Relaxed point defects in FeP4 (C2/c)

Each is one defect in a periodic cell, named by the atoms that it adds and removes. Nearby atoms may have rearranged, and its site needn't be the most stable one. Unless it was free, the lattice is the bulk crystal's, which may come from another functional.

One interstitial Be atom (BeFe32P128, charge +2), loosely relaxed in r2SCAN:
161
Lattice="-10.0881 -10.3803 0.0082 10.0881 -10.3803 -0.0082 9.8594 0 11.0561" pbc="T T T"
Fe -1.268 -12.969 0.007
Fe 3.777 -12.972 -0.003
Fe -6.337 -12.925 0.045
Fe 6.293 -7.77 0.004
Fe -1.276 -2.589 0.003
P -2.234 -16.627 0.273
P 2.816 -16.619 0.259
P -4.728 -11.427 0.282
P 0.301 -11.444 0.267
P 5.334 -11.443 0.263
P -2.222 -6.255 0.267
P 2.817 -6.256 0.268
P 0.237 -1.046 0.258
P 0.185 -14.6 0.55
P 5.226 -14.604 0.545
P 2.706 -9.411 0.547
P 7.731 -9.408 0.543
P -7.378 -9.327 0.481
P -4.865 -14.596 0.563
P -2.329 -9.406 0.551
P 0.174 -4.224 0.552
Be -7.057 -11.32 1.322
P 0.965 -18.35 2.288
P -1.542 -13.159 2.305
P 3.485 -13.153 2.295
P 8.518 -13.161 2.291
P -4.069 -7.963 2.295
P 0.963 -7.961 2.295
P 6.002 -7.962 2.297
P -1.556 -16.323 2.391
P 3.483 -16.32 2.381
P 11.008 -11.15 2.393
P -4.043 -11.14 2.419
P 0.964 -11.129 2.389
P 5.997 -11.13 2.383
P -1.566 -5.941 2.391
P 3.479 -5.945 2.39
P 3.487 -2.807 2.413
Fe 2.504 -20.037 2.713
Fe -0.051 -14.79 2.764
Fe 4.984 -14.782 2.761
Fe -2.572 -9.591 2.769
Fe 2.462 -9.587 2.762
Fe 7.504 -9.592 2.762
Fe -0.063 -4.4 2.77
Fe 4.99 -4.402 2.77
P 1.45 -16.331 3.141
P 6.487 -16.319 3.136
P -1.069 -11.13 3.144
P 3.962 -11.128 3.135
P 1.442 -5.942 3.144
P 6.497 -5.948 3.144
P 3.978 -18.345 3.217
P 1.443 -13.155 3.228
P 6.476 -13.152 3.235
P 8.972 -11.135 3.152
P -1.078 -7.959 3.237
P 3.96 -7.964 3.235
P 9.007 -7.972 3.229
P -3.577 -13.167 3.251
P -6.038 -11.126 3.273
P 1.408 -2.789 3.286
P -0.303 -14.611 4.98
P 4.734 -14.608 4.977
P 9.772 -14.613 4.982
P -2.824 -9.418 4.988
P 2.213 -9.413 4.977
P 7.261 -9.414 4.979
P 12.317 -9.429 4.966
P 4.746 -4.23 4.999
P 2.107 -16.64 5.264
P 7.146 -16.639 5.258
P -0.415 -11.45 5.264
P 4.628 -11.446 5.255
P 9.665 -11.45 5.27
P 2.102 -6.259 5.266
P 7.152 -6.259 5.266
P 4.65 -1.072 5.366
Fe 3.668 -18.173 5.511
Fe 1.145 -12.978 5.523
Fe 6.18 -12.977 5.532
Fe 11.225 -12.979 5.535
Fe -1.379 -7.783 5.531
Fe 3.663 -7.786 5.529
Fe 8.715 -7.786 5.52
Fe 6.198 -2.595 5.539
P 5.24 -19.68 5.816
P 2.707 -14.5 5.796
P 7.742 -14.503 5.795
P 0.181 -9.308 5.788
P 5.229 -9.309 5.787
P 10.275 -9.313 5.781
P 2.707 -4.127 5.806
P 7.758 -4.125 5.799
P 5.115 -16.534 6.076
P 12.673 -11.351 6.085
P -2.441 -11.341 6.09
P 2.593 -11.347 6.058
P 7.631 -11.346 6.076
P 0.071 -6.155 6.084
P 5.118 -6.161 6.078
P 10.165 -6.155 6.073
P 8.408 -17.981 7.819
P 0.84 -12.804 7.809
P 5.892 -12.793 7.835
P 10.933 -12.795 7.836
P 3.371 -7.598 7.822
P 8.421 -7.603 7.819
P 13.458 -7.608 7.812
P 5.897 -2.419 7.839
P 3.367 -14.821 7.925
P 8.405 -14.818 7.916
P 0.836 -9.619 7.905
P 5.897 -9.624 7.905
P 10.938 -9.627 7.909
P 15.981 -9.621 7.924
P 3.368 -4.438 7.927
P 8.415 -4.441 7.92
Fe 4.867 -16.358 8.293
Fe 9.907 -16.355 8.291
Fe 2.345 -11.171 8.271
Fe 7.391 -11.167 8.293
Fe 12.435 -11.166 8.29
Fe 4.872 -5.977 8.291
Fe 9.92 -5.976 8.29
Fe 7.391 -0.786 8.296
P 3.858 -9.627 8.638
P 6.37 -14.819 8.672
P 11.416 -14.82 8.664
P -1.2 -9.625 8.666
P 8.899 -9.627 8.661
P 13.939 -9.626 8.667
P 1.32 -7.597 8.748
P 6.377 -4.442 8.671
P 11.417 -4.437 8.664
P 6.368 -17.981 8.769
P 3.843 -12.79 8.759
P 8.887 -12.797 8.762
P 13.936 -12.795 8.759
P 6.374 -7.601 8.753
P 11.416 -7.605 8.753
P 8.887 -2.414 8.756
P 2.01 -11.325 10.414
P 9.654 -16.516 10.503
P 7.164 -11.335 10.504
P 12.189 -11.34 10.508
P 17.221 -11.338 10.501
P 9.666 -6.153 10.505
P 4.621 -6.148 10.506
P 14.701 -6.14 10.501
P 9.523 -19.666 10.781
P 7.026 -14.488 10.795
P 12.073 -14.491 10.786
P 4.532 -9.292 10.752
P 9.56 -9.308 10.786
P 14.593 -9.303 10.789
P 7.026 -4.122 10.793
P 12.057 -4.127 10.794
Fe 11.104 -18.152 11.044
Fe 6.076 -7.782 11.052
Fe 11.118 -7.78 11.053

One interstitial C atom (CFe16P64, charge +2), loosely relaxed in r2SCAN:
81
Lattice="-10.0881 0 0.0082 0 10.3803 0 0.2287 0 -11.0643" pbc="T T T"
P -9.562 9.275 -10.866
P -7.03 4.107 -10.82
P -1.995 4.109 -10.814
P -4.504 9.289 -10.835
P -7.121 0.921 -10.588
P -2.088 0.952 -10.553
P -9.664 6.135 -10.513
P -4.622 6.145 -10.524
P -3.856 2.421 -8.809
P -6.396 7.595 -8.804
P -1.35 7.598 -8.809
P -8.935 9.572 -8.753
P -6.389 4.44 -8.686
P -1.379 4.482 -8.689
P -3.861 9.627 -8.716
Fe -7.425 0.763 -8.354
Fe -2.377 0.791 -8.322
Fe -4.912 5.98 -8.31
Fe 0.162 5.976 -8.297
P -9.012 2.426 -8.173
P -0.878 9.612 -7.972
P -5.88 2.441 -7.858
P -3.413 4.466 -7.927
P -3.398 7.608 -7.851
P -5.892 9.604 -7.949
P -1.066 2.487 -7.777
P -8.39 4.52 -7.826
P -8.429 7.607 -7.849
C -8.739 1.344 -6.796
P -2.616 0.936 -6.097
P -5.141 6.183 -6.091
P -0.081 6.15 -6.078
P -7.245 0.994 -6.049
P -0.249 9.264 -5.859
P -2.749 4.169 -5.803
P -5.215 9.308 -5.817
P -7.719 4.156 -5.733
Fe -8.722 7.802 -5.557
P -9.899 1.038 -5.461
Fe -6.074 2.636 -5.531
Fe -1.264 2.618 -5.522
Fe -3.682 7.792 -5.549
P -2.112 6.269 -5.271
P -4.572 1.077 -5.245
P -7.154 6.283 -5.237
P -9.806 4.211 -4.976
P -4.73 4.303 -4.968
P -7.255 9.388 -5.004
P -2.247 9.389 -5.005
P -8.986 0.769 -3.262
P -6.445 2.783 -3.214
P -1.458 2.771 -3.23
P -1.451 5.928 -3.152
P -9.013 7.958 -3.248
P -3.963 7.96 -3.244
P -3.943 0.748 -3.139
P -6.49 5.949 -3.131
Fe -10.023 4.376 -2.753
Fe -4.981 4.412 -2.759
Fe -7.498 9.597 -2.816
Fe -2.452 9.58 -2.791
P -0.946 0.737 -2.467
P -5.99 0.743 -2.415
P -8.532 5.935 -2.396
P -3.486 5.942 -2.397
P -8.523 2.77 -2.326
P -3.483 2.779 -2.289
P -6.004 7.967 -2.309
P -0.964 7.952 -2.322
P -7.75 9.378 -0.596
P -2.698 9.396 -0.58
P -5.224 4.219 -0.549
P -0.176 4.195 -0.531
P -5.313 1.041 -0.292
P -0.276 1.027 -0.323
P -7.865 6.241 -0.271
P -2.818 6.245 -0.282
Fe -8.753 2.526 -0.071
Fe -3.778 2.584 -0.013
Fe -6.306 7.773 -0.022
Fe -1.256 7.76 -0.032

One interstitial C atom (CFe16P64, charge +4), loosely relaxed in r2SCAN:
81
Lattice="-10.0881 0 0.0082 0 10.3803 0 0.2287 0 -11.0643" pbc="T T T"
Fe -3.556 2.605 -11.053
Fe -8.598 2.601 -11.009
Fe -6.092 7.789 -11.049
Fe -1.038 7.799 -11.048
P -2.004 4.131 -10.78
P -7.008 4.201 -10.815
P -9.588 9.318 -10.781
P -4.515 9.3 -10.787
P -7.067 0.829 -10.684
P -2.129 0.962 -10.504
P -9.67 6.179 -10.483
P -4.619 6.169 -10.495
C -8.005 1.782 -9.526
P -3.84 2.431 -8.765
P -9.191 2.791 -8.755
P -6.383 7.607 -8.757
P -1.347 7.615 -8.757
P -6.364 4.448 -8.67
P -1.373 4.493 -8.652
P -3.849 9.635 -8.664
P -8.928 9.581 -8.641
Fe -7.376 0.783 -8.27
Fe -2.361 0.802 -8.287
Fe -4.892 5.982 -8.283
Fe 0.165 6.01 -8.276
P -3.396 4.468 -7.889
P -5.859 9.601 -7.869
P -0.867 9.635 -7.892
P -5.841 2.453 -7.773
P -8.369 4.584 -7.85
P -8.418 7.614 -7.79
P -3.386 7.613 -7.812
P -1.019 2.435 -7.744
P -2.604 0.955 -6.058
P -5.127 6.159 -6.059
P -0.089 6.171 -6.054
P -7.613 0.944 -6.009
P -2.722 4.136 -5.773
P -5.22 9.305 -5.76
P -0.199 9.309 -5.783
P -7.761 4.135 -5.744
Fe -6.21 2.591 -5.528
Fe -1.149 2.603 -5.522
Fe -8.717 7.792 -5.516
Fe -3.672 7.789 -5.52
P -9.682 1.066 -5.262
P -4.627 1.07 -5.245
P -7.149 6.273 -5.234
P -2.116 6.266 -5.242
P -9.801 4.24 -4.971
P -4.752 4.238 -4.965
P -7.26 9.389 -4.964
P -2.227 9.412 -4.971
P -6.472 2.78 -3.195
P -1.453 2.78 -3.22
P -9.026 7.956 -3.224
P -3.966 7.96 -3.222
P -9.018 0.739 -3.132
P -3.962 0.751 -3.139
P -6.495 5.945 -3.125
P -1.456 5.945 -3.133
Fe -4.992 4.404 -2.755
Fe -7.52 9.585 -2.76
Fe -2.471 9.59 -2.761
Fe 0.057 4.394 -2.75
P -6.005 0.74 -2.41
P -0.987 0.745 -2.426
P -8.535 5.948 -2.386
P -3.49 5.944 -2.382
P -8.539 2.781 -2.322
P -3.494 2.786 -2.297
P -6.005 7.964 -2.29
P -0.974 7.968 -2.286
P -5.212 4.245 -0.551
P -0.208 4.27 -0.563
P -7.808 9.307 -0.597
P -2.722 9.411 -0.553
P -0.362 1.046 -0.307
P -5.251 1.071 -0.304
P -7.879 6.281 -0.263
P -2.819 6.264 -0.258

One interstitial C atom (CFe16P64), loosely relaxed in r2SCAN:
81
Lattice="-10.0881 0 0.0082 0 10.3803 0 0.2287 0 -11.0643" pbc="T T T"
P -6.997 4.083 -10.807
P -1.97 4.099 -10.811
P -9.554 9.297 -10.793
P -4.514 9.289 -10.793
P -4.57 6.125 -10.555
P -9.669 6.15 -10.56
P -7.137 0.944 -10.492
P -2.098 0.946 -10.499
P -6.337 7.314 -8.927
P -3.824 2.393 -8.764
P -1.337 7.648 -8.781
P -8.827 2.459 -8.742
P -6.215 4.338 -8.714
P -1.273 4.418 -8.688
P -3.9 9.597 -8.655
P -8.938 9.691 -8.659
Fe -4.754 5.91 -8.353
Fe -7.381 0.747 -8.285
Fe -2.374 0.784 -8.279
Fe -9.897 6.033 -8.341
C -7.803 6.541 -8.216
P -3.297 4.406 -7.928
P -8.199 4.715 -7.915
P -5.961 9.5 -7.911
P -0.893 9.667 -7.908
P -5.863 2.366 -7.819
P -0.787 2.416 -7.834
P -3.365 7.588 -7.841
P -8.755 7.775 -7.528
P -7.649 0.956 -6.07
P -2.625 0.979 -6.072
P -5.106 6.142 -6.129
P -0.083 6.133 -6.061
P -2.706 4.107 -5.803
P -7.733 4.176 -5.806
P -5.263 9.28 -5.802
P -0.249 9.351 -5.739
Fe -6.199 2.596 -5.534
Fe -1.143 2.594 -5.525
Fe -3.671 7.775 -5.54
Fe -8.805 7.829 -5.409
P -4.653 1.06 -5.256
P -2.115 6.248 -5.277
P -7.15 6.294 -5.256
P -9.676 1.077 -5.239
P -9.778 4.218 -4.996
P -4.746 4.223 -5.008
P -2.27 9.438 -4.979
P -7.285 9.431 -4.94
P -6.488 2.767 -3.236
P -1.438 2.763 -3.236
P -6.476 5.948 -3.162
P -1.436 5.937 -3.166
P -9.015 7.958 -3.157
P -3.958 7.953 -3.241
P -9.015 0.746 -3.121
P -3.98 0.742 -3.139
Fe -10.023 4.392 -2.775
Fe -4.976 4.394 -2.79
Fe -2.472 9.588 -2.763
Fe -7.509 9.59 -2.731
P -6.012 0.749 -2.377
P -0.967 0.746 -2.381
P -8.516 5.922 -2.393
P -3.471 5.926 -2.419
P -8.527 2.769 -2.292
P -3.484 2.767 -2.305
P -5.997 7.958 -2.307
P -0.974 7.961 -2.283
P -5.21 4.202 -0.587
P -0.171 4.2 -0.568
P -7.74 9.39 -0.521
P -2.716 9.409 -0.545
P -5.338 1.049 -0.256
P -7.841 6.221 -0.286
P -2.788 6.235 -0.3
P -0.289 1.06 -0.249
Fe -8.806 2.576 -0.001
Fe -3.769 2.578 -0.007
Fe -6.276 7.74 -0.036
Fe -1.257 7.783 -0.017

One interstitial C atom (CFe16P64, charge +1, atomic moments summing to 0.9 μB), loosely relaxed in r2SCAN:
81
Lattice="-10.0881 0 0.0082 0 10.3803 0 0.2287 0 -11.0643" pbc="T T T"
P -9.561 9.282 -10.854
P -7.042 4.113 -10.809
P -1.997 4.113 -10.815
P -4.51 9.297 -10.824
P -7.137 0.932 -10.559
P -2.092 0.956 -10.549
P -9.667 6.139 -10.514
P -4.625 6.149 -10.522
P -3.857 2.422 -8.801
P -6.386 7.593 -8.794
P -1.344 7.595 -8.806
P -6.391 4.442 -8.679
P -1.375 4.478 -8.689
P -8.918 9.568 -8.738
P -3.857 9.618 -8.702
Fe -7.399 0.727 -8.326
Fe -2.375 0.788 -8.318
P -9.005 2.414 -8.285
Fe -4.904 5.98 -8.309
Fe 0.163 5.974 -8.301
P -0.87 9.609 -7.971
P -5.881 2.444 -7.854
P -3.41 4.466 -7.928
P -5.879 9.589 -7.923
P -1.048 2.487 -7.778
P -8.4 4.494 -7.834
P -8.426 7.594 -7.848
P -3.386 7.6 -7.844
C -8.74 1.361 -6.84
P -2.617 0.935 -6.094
P -7.25 0.979 -6.071
P -0.077 6.143 -6.081
P -5.137 6.179 -6.088
P -0.24 9.277 -5.857
P -2.747 4.166 -5.804
P -5.206 9.283 -5.808
P -7.724 4.141 -5.743
Fe -8.722 7.797 -5.557
P -9.878 1.06 -5.499
Fe -6.079 2.63 -5.523
Fe -1.272 2.613 -5.523
Fe -3.671 7.785 -5.537
P -2.108 6.265 -5.273
P -4.58 1.068 -5.247
P -7.156 6.275 -5.242
P -9.807 4.203 -4.979
P -4.731 4.295 -4.97
P -7.253 9.387 -5.007
P -2.239 9.391 -5.003
P -8.987 0.781 -3.278
P -6.45 2.783 -3.221
P -1.458 2.771 -3.235
P -1.449 5.929 -3.155
P -9.012 7.963 -3.248
P -3.961 7.96 -3.24
P -3.947 0.75 -3.138
P -6.491 5.951 -3.133
Fe -10.026 4.385 -2.76
Fe -4.981 4.415 -2.758
Fe -7.5 9.601 -2.816
Fe -2.454 9.584 -2.788
P -0.942 0.742 -2.466
P -5.995 0.748 -2.409
P -8.535 5.938 -2.399
P -3.485 5.943 -2.396
P -8.525 2.771 -2.317
P -3.484 2.779 -2.288
P -6.008 7.971 -2.308
P -0.965 7.957 -2.322
P -7.754 9.394 -0.593
P -2.703 9.402 -0.575
P -5.234 4.221 -0.548
P -0.182 4.202 -0.545
P -0.28 1.037 -0.316
P -5.33 1.05 -0.28
P -7.869 6.249 -0.273
P -2.821 6.248 -0.282
Fe -8.784 2.551 -0.046
Fe -3.783 2.588 -0.009
Fe -6.306 7.778 -0.021
Fe -1.259 7.764 -0.031

One interstitial C atom (CFe16P64, charge +3, atomic moments summing to 1 μB), loosely relaxed in r2SCAN:
81
Lattice="-10.0881 0 0.0082 0 10.3803 0 0.2287 0 -11.0643" pbc="T T T"
Fe -1.037 7.797 -11.052
Fe -8.605 2.589 -10.98
Fe -6.087 7.787 -11.049
P -2.011 4.138 -10.784
P -7.009 4.178 -10.81
P -9.572 9.309 -10.791
P -4.514 9.302 -10.787
P -7.078 0.858 -10.578
P -2.121 0.959 -10.509
P -9.668 6.181 -10.49
P -4.624 6.16 -10.497
C -8.163 1.801 -9.361
P -9.314 2.959 -8.866
P -3.849 2.428 -8.771
P -6.368 7.582 -8.754
P -1.33 7.619 -8.755
P -6.37 4.431 -8.669
P -8.902 9.576 -8.654
P -3.817 9.606 -8.666
P -1.407 4.521 -8.648
Fe -7.314 0.716 -8.322
Fe -2.356 0.808 -8.29
Fe -4.897 5.965 -8.281
Fe 0.166 6.023 -8.278
P -3.418 4.466 -7.891
P -5.811 9.549 -7.889
P -0.844 9.651 -7.899
P -5.858 2.427 -7.786
P -1.024 2.468 -7.752
P -8.37 4.6 -7.849
P -8.41 7.615 -7.791
P -3.361 7.594 -7.816
P -2.6 0.957 -6.06
P -5.126 6.157 -6.059
P -0.086 6.177 -6.053
P -7.629 0.947 -6.045
P -2.727 4.137 -5.774
P -5.213 9.296 -5.768
P -0.189 9.316 -5.787
P -7.76 4.128 -5.748
Fe -6.206 2.593 -5.528
Fe -1.151 2.61 -5.518
Fe -8.712 7.793 -5.513
Fe -3.664 7.782 -5.517
P -9.671 1.074 -5.261
P -4.628 1.067 -5.253
P -7.148 6.271 -5.233
P -2.112 6.262 -5.242
P -9.799 4.242 -4.97
P -4.755 4.234 -4.967
P -7.256 9.402 -4.974
P -2.22 9.413 -4.977
P -6.474 2.772 -3.205
P -1.449 2.775 -3.219
P -9.019 7.959 -3.223
P -3.964 7.958 -3.223
P -9.012 0.738 -3.131
P -3.964 0.747 -3.141
P -6.494 5.944 -3.125
P -1.454 5.943 -3.132
Fe -4.992 4.404 -2.756
Fe -7.512 9.586 -2.763
Fe -2.465 9.588 -2.765
Fe -10.03 4.392 -2.739
P -6.005 0.741 -2.403
P -0.977 0.743 -2.421
P -8.533 5.946 -2.383
P -3.49 5.942 -2.383
P -8.529 2.768 -2.309
P -3.493 2.782 -2.299
P -6.004 7.963 -2.286
P -0.969 7.966 -2.288
P -5.214 4.235 -0.551
P -0.207 4.262 -0.56
P -7.785 9.352 -0.585
P -2.722 9.412 -0.557
P -0.349 1.036 -0.3
P -5.281 1.073 -0.292
P -7.873 6.276 -0.262
P -2.823 6.266 -0.26
Fe -3.778 2.599 0.003

One interstitial Ag atom (AgFe16P64, charge +1), loosely relaxed in r2SCAN:
81
Lattice="-10.0881 0 0.0082 0 10.3803 0 0.2287 0 -11.0643" pbc="T T T"
P -9.644 9.467 -10.859
P -7.007 4.053 -10.808
P -2.017 4.1 -10.806
P -4.518 9.314 -10.798
P -9.767 5.995 -10.607
P -7.132 0.985 -10.5
P -2.123 0.977 -10.512
P -4.623 6.146 -10.515
Ag -8.291 7.682 -9.911
P -8.885 2.434 -8.772
P -3.844 2.421 -8.769
P -1.311 7.614 -8.766
P -1.318 4.437 -8.679
P -6.357 4.454 -8.672
P -3.829 9.641 -8.668
P -6.271 7.63 -8.558
P -8.916 9.756 -8.592
Fe -7.376 0.827 -8.28
Fe -2.348 0.798 -8.295
Fe -9.908 5.977 -8.277
Fe -4.837 5.982 -8.287
P -3.352 4.439 -7.923
P -8.395 4.452 -7.917
P -0.851 9.64 -7.892
P -5.848 9.689 -7.88
P -5.879 2.443 -7.817
P -0.84 2.424 -7.837
P -3.346 7.621 -7.82
P -8.386 7.613 -7.568
P -7.636 0.978 -6.06
P -2.601 0.969 -6.078
P -5.096 6.151 -6.072
P -0.079 6.156 -6.062
P -7.752 4.127 -5.8
P -2.71 4.121 -5.808
P -5.219 9.333 -5.772
P -0.205 9.318 -5.763
Fe -6.19 2.607 -5.523
Fe -1.149 2.597 -5.549
Fe -3.665 7.792 -5.527
Fe -8.726 7.792 -5.445
P -9.675 1.076 -5.261
P -7.133 6.257 -5.256
P -2.112 6.259 -5.263
P -4.625 1.084 -5.248
P -9.792 4.22 -5.001
P -4.737 4.226 -4.981
P -7.259 9.434 -4.968
P -2.232 9.43 -4.975
P -1.459 2.767 -3.268
P -6.483 2.772 -3.232
P -6.48 5.931 -3.169
P -1.455 5.934 -3.153
P -9.016 7.962 -3.181
P -3.96 7.958 -3.231
P -9.02 0.752 -3.148
P -3.971 0.753 -3.139
Fe -4.985 4.396 -2.765
Fe 0.042 4.378 -2.803
Fe -7.504 9.601 -2.766
Fe -2.469 9.594 -2.764
P -8.537 5.9 -2.476
P -6.007 0.756 -2.393
P -0.981 0.764 -2.42
P -3.489 5.935 -2.397
P -8.531 2.769 -2.311
P -3.49 2.774 -2.3
P -6.009 7.968 -2.307
P -0.976 7.96 -2.287
P -0.237 4.13 -0.618
P -5.213 4.201 -0.551
P -2.721 9.424 -0.554
P -7.773 9.506 -0.586
P -7.809 6.072 -0.423
P -5.34 1.071 -0.268
P -0.351 1.151 -0.307
P -2.83 6.249 -0.274
Fe -6.249 7.766 -0.072
Fe -8.83 2.583 -0.01
Fe -3.789 2.588 0.004
Fe -1.278 7.785 -0.014

One interstitial Ag atom (AgFe16P64, charge +3), loosely relaxed in r2SCAN:
81
Lattice="-10.0881 0 0.0082 0 10.3803 0 0.2287 0 -11.0643" pbc="T T T"
Fe -8.592 2.569 -11.056
Fe -3.552 2.564 -11.059
P -1.964 4.044 -10.83
P -7.049 4.084 -10.804
P -9.53 9.334 -10.802
P -4.521 9.297 -10.785
P -4.759 6.072 -10.608
P -2.093 0.947 -10.496
P -7.132 0.954 -10.498
P -9.641 6.074 -10.528
Ag -2.839 6.97 -9.432
P -0.785 7.721 -8.857
P -8.89 2.412 -8.761
P -3.846 2.402 -8.766
P -6.385 7.634 -8.787
P -6.378 4.418 -8.679
P -1.316 4.423 -8.672
P -8.853 9.679 -8.659
P -3.907 9.705 -8.618
Fe -7.395 0.812 -8.274
Fe -2.347 0.782 -8.279
Fe -9.853 5.971 -8.285
Fe -4.907 6.001 -8.273
P -8.389 4.408 -7.901
P -3.367 4.413 -7.89
P -5.934 9.675 -7.883
P -0.802 9.691 -7.881
P -5.88 2.417 -7.816
P -0.844 2.417 -7.82
P -8.371 7.625 -7.784
P -3.773 7.746 -7.524
P -7.66 0.967 -6.058
P -2.602 0.961 -6.061
P -0.056 6.141 -6.083
P -5.132 6.115 -6.024
P -7.757 4.1 -5.786
P -2.712 4.11 -5.786
P -0.187 9.303 -5.771
P -5.277 9.344 -5.732
Fe -6.194 2.582 -5.525
Fe -1.155 2.591 -5.525
Fe -8.713 7.778 -5.52
Fe -3.702 7.809 -5.451
P -2.097 6.258 -5.279
P -9.685 1.068 -5.236
P -4.63 1.074 -5.241
P -7.167 6.24 -5.248
P -9.792 4.212 -4.982
P -4.748 4.19 -4.98
P -7.299 9.426 -4.958
P -2.222 9.431 -4.959
P -6.499 2.742 -3.228
P -1.452 2.75 -3.233
P -1.444 5.918 -3.186
P -9.004 7.944 -3.221
P -3.996 7.961 -3.171
P -9.026 0.733 -3.127
P -3.977 0.731 -3.13
P -6.508 5.913 -3.142
Fe -5 4.369 -2.782
Fe 0.047 4.38 -2.776
Fe -7.521 9.577 -2.751
Fe -2.47 9.568 -2.744
P -3.521 5.904 -2.507
P -6.016 0.727 -2.385
P -0.973 0.737 -2.385
P -8.544 5.911 -2.398
P -3.492 2.75 -2.297
P -8.537 2.753 -2.293
P -6.041 7.946 -2.285
P -0.961 7.951 -2.333
P -5.25 4.141 -0.58
P -0.17 4.157 -0.571
P -2.716 6.11 -0.49
P -7.741 9.414 -0.542
P -2.7 9.407 -0.534
P -5.338 1.042 -0.261
P -0.301 1.062 -0.267
P -7.866 6.224 -0.284
Fe -6.32 7.759 -0.004
Fe -1.206 7.76 -0.02

One interstitial Ag atom (AgFe16P64, charge -1), loosely relaxed in r2SCAN:
81
Lattice="-10.0881 0 0.0082 0 10.3803 0 0.2287 0 -11.0643" pbc="T T T"
Fe -3.549 2.598 -11.056
P -7.029 4.108 -10.785
P -1.991 4.115 -10.788
P -9.576 9.307 -10.782
P -4.482 9.32 -10.822
P -7.165 0.994 -10.525
P -2.08 0.979 -10.51
P -9.692 6.158 -10.477
P -4.606 6.152 -10.531
Ag -6.5 9.067 -9.123
P -6.768 6.817 -8.991
P -8.932 2.435 -8.767
P -3.821 2.409 -8.761
P -1.39 7.588 -8.751
P -6.378 4.364 -8.655
P -1.35 4.422 -8.661
P -8.952 9.619 -8.632
P -3.783 9.665 -8.646
Fe -2.291 0.796 -8.303
Fe -7.494 0.853 -8.274
Fe -4.871 5.892 -8.311
Fe 0.089 5.959 -8.272
P -8.442 4.435 -7.911
P -3.371 4.42 -7.916
P -0.879 9.615 -7.912
P -5.868 2.361 -7.778
P -0.853 2.426 -7.819
P -8.525 7.541 -7.779
P -3.445 7.611 -7.836
P -5.493 0.002 -7.536
P -7.675 0.981 -6.057
P -2.602 0.958 -6.071
P -5.139 6.145 -6.099
P -0.109 6.14 -6.067
P -7.778 4.114 -5.793
P -2.727 4.109 -5.792
P -0.206 9.3 -5.794
P -5.216 9.334 -5.673
Fe -6.209 2.596 -5.481
Fe -1.159 2.592 -5.516
Fe -8.745 7.772 -5.514
Fe -3.685 7.777 -5.519
P -7.171 6.243 -5.26
P -2.131 6.249 -5.255
P -9.697 1.066 -5.244
P -4.62 1.077 -5.174
P -9.806 4.224 -4.967
P -4.758 4.23 -4.973
P -7.297 9.413 -4.992
P -2.231 9.417 -4.978
P -6.495 2.778 -3.215
P -1.451 2.775 -3.219
P -9.018 7.942 -3.227
P -3.959 7.962 -3.241
P -9.022 0.757 -3.142
P -3.949 0.788 -3.098
P -6.518 5.931 -3.143
P -1.463 5.936 -3.141
Fe -4.993 4.401 -2.755
Fe 0.039 4.398 -2.767
Fe -7.524 9.599 -2.789
Fe -2.46 9.595 -2.76
P -6.01 0.759 -2.388
P -0.963 0.752 -2.392
P -3.497 5.939 -2.387
P -8.544 2.786 -2.289
P -3.485 2.79 -2.26
P -8.542 5.943 -2.347
P -6.01 7.967 -2.348
P -0.97 7.961 -2.293
P -7.778 9.41 -0.601
P -5.227 4.215 -0.545
P -0.195 4.237 -0.548
P -2.687 9.432 -0.549
P -5.34 1.071 -0.259
P -0.295 1.07 -0.276
P -2.813 6.246 -0.267
Fe -6.243 7.773 -0.158
P -7.835 6.255 -0.129
Fe -8.839 2.606 -0.007
Fe -1.274 7.783 0

One interstitial Ag atom (AgFe16P64, atomic moments summing to 0.9 μB), loosely relaxed in r2SCAN:
81
Lattice="-10.0881 0 0.0082 0 10.3803 0 0.2287 0 -11.0643" pbc="T T T"
P -7.043 4.078 -10.795
P -1.973 4.06 -10.831
P -9.528 9.319 -10.793
P -4.511 9.288 -10.772
P -4.731 6.083 -10.63
P -2.093 0.942 -10.498
P -7.131 0.959 -10.494
P -9.631 6.102 -10.526
Ag -2.822 6.831 -9.423
P -8.891 2.397 -8.754
P -3.842 2.416 -8.761
P -6.372 7.636 -8.762
P -0.888 7.719 -8.79
P -6.375 4.417 -8.664
P -1.307 4.424 -8.662
P -8.859 9.676 -8.646
P -3.901 9.698 -8.603
Fe -7.391 0.801 -8.277
Fe -2.349 0.792 -8.28
Fe -9.808 5.963 -8.293
Fe -4.966 5.987 -8.237
P -8.395 4.398 -7.909
P -3.378 4.441 -7.903
P -5.93 9.681 -7.9
P -0.809 9.685 -7.89
P -5.885 2.413 -7.82
P -0.834 2.41 -7.814
P -8.371 7.629 -7.801
P -3.617 7.782 -7.554
P -7.659 0.965 -6.064
P -2.609 0.958 -6.06
P -0.062 6.14 -6.103
P -5.151 6.144 -6.036
P -7.764 4.091 -5.79
P -2.714 4.121 -5.799
P -5.283 9.329 -5.751
P -0.199 9.305 -5.774
Fe -6.194 2.583 -5.516
Fe -1.163 2.586 -5.516
Fe -8.721 7.78 -5.516
Fe -3.742 7.811 -5.426
P -2.109 6.272 -5.299
P -9.688 1.068 -5.24
P -4.641 1.062 -5.245
P -7.176 6.238 -5.245
P -9.796 4.213 -4.986
P -4.753 4.209 -4.988
P -7.3 9.427 -4.965
P -2.237 9.422 -4.956
P -6.498 2.745 -3.229
P -1.454 2.755 -3.23
P -1.448 5.92 -3.212
P -9.012 7.947 -3.232
P -3.994 7.96 -3.18
P -9.027 0.74 -3.127
P -3.98 0.734 -3.132
P -6.511 5.917 -3.14
Fe -5.003 4.37 -2.784
Fe 0.05 4.382 -2.777
Fe -7.522 9.583 -2.752
Fe -2.472 9.582 -2.745
P -3.509 5.903 -2.512
P -6.016 0.731 -2.377
P -0.974 0.74 -2.38
P -8.543 5.92 -2.391
P -8.537 2.758 -2.285
P -3.495 2.754 -2.292
P -6.037 7.949 -2.277
P -0.966 7.948 -2.33
P -5.254 4.15 -0.574
P -0.17 4.169 -0.56
P -2.719 6.103 -0.507
P -7.741 9.42 -0.532
P -2.691 9.39 -0.529
P -0.293 1.055 -0.263
P -7.861 6.221 -0.276
P -5.333 1.039 -0.249
Fe -1.157 7.767 -0.075
Fe -8.821 2.572 0.006
Fe -3.777 2.562 0.002
Fe -6.327 7.766 -0.008
